Relaxed crystal structures

TaSiAs (P4/nmm), relaxed in rev-vdW-DF2:
{"group": "P4/nmm", "origin": 2, "cell": {"a": 3.507, "c": 7.89}, "sites": [["Ta", "2c", 0.25, 0.25, 0.2547], ["Si", "2a", 0.75, 0.25, 0], ["As", "2c", 0.25, 0.25, 0.6115]]}

SrMgSi (P4/nmm), relaxed in rev-vdW-DF2:
{"group": "P4/nmm", "origin": 2, "cell": {"a": 4.505, "c": 7.527}, "sites": [["Sr", "2c", 0.25, 0.25, 0.342], ["Mg", "2a", 0.75, 0.25, 0], ["Si", "2c", 0.25, 0.25, 0.7797]]}

CaMgSi (P4/nmm), relaxed in rev-vdW-DF2:
{"group": "P4/nmm", "origin": 2, "cell": {"a": 4.354, "c": 7.276}, "sites": [["Ca", "2c", 0.25, 0.25, 0.3462], ["Mg", "2a", 0.75, 0.25, 0], ["Si", "2c", 0.25, 0.25, 0.766]]}

SrCdSi (P4/nmm), relaxed in rev-vdW-DF2:
{"group": "P4/nmm", "origin": 2, "cell": {"a": 4.507, "c": 7.494}, "sites": [["Sr", "2c", 0.25, 0.25, 0.3318], ["Cd", "2a", 0.75, 0.25, 0], ["Si", "2c", 0.25, 0.25, 0.7712]]}

LiLaSi (P4/nmm), relaxed in rev-vdW-DF2:
{"group": "P4/nmm", "origin": 2, "cell": {"a": 4.439, "c": 6.783}, "sites": [["La", "2c", 0.25, 0.25, 0.315], ["Li", "2a", 0.75, 0.25, 0], ["Si", "2c", 0.25, 0.25, 0.7774]]}

NbSiSb (P4/nmm), relaxed in rev-vdW-DF2:
{"group": "P4/nmm", "origin": 2, "cell": {"a": 3.659, "c": 8.215}, "sites": [["Nb", "2c", 0.25, 0.25, 0.2391], ["Si", "2a", 0.75, 0.25, 0], ["Sb", "2c", 0.25, 0.25, 0.6172]]}

TaSiSb (P4/nmm), relaxed in rev-vdW-DF2:
{"group": "P4/nmm", "origin": 2, "cell": {"a": 3.666, "c": 8.173}, "sites": [["Ta", "2c", 0.25, 0.25, 0.2385], ["Si", "2a", 0.75, 0.25, 0], ["Sb", "2c", 0.25, 0.25, 0.6171]]}

NbSiAs (P4/nmm), relaxed in rev-vdW-DF2:
{"group": "P4/nmm", "origin": 2, "cell": {"a": 3.506, "c": 7.919}, "sites": [["Nb", "2c", 0.25, 0.25, 0.2546], ["Si", "2a", 0.75, 0.25, 0], ["As", "2c", 0.25, 0.25, 0.6127]]}
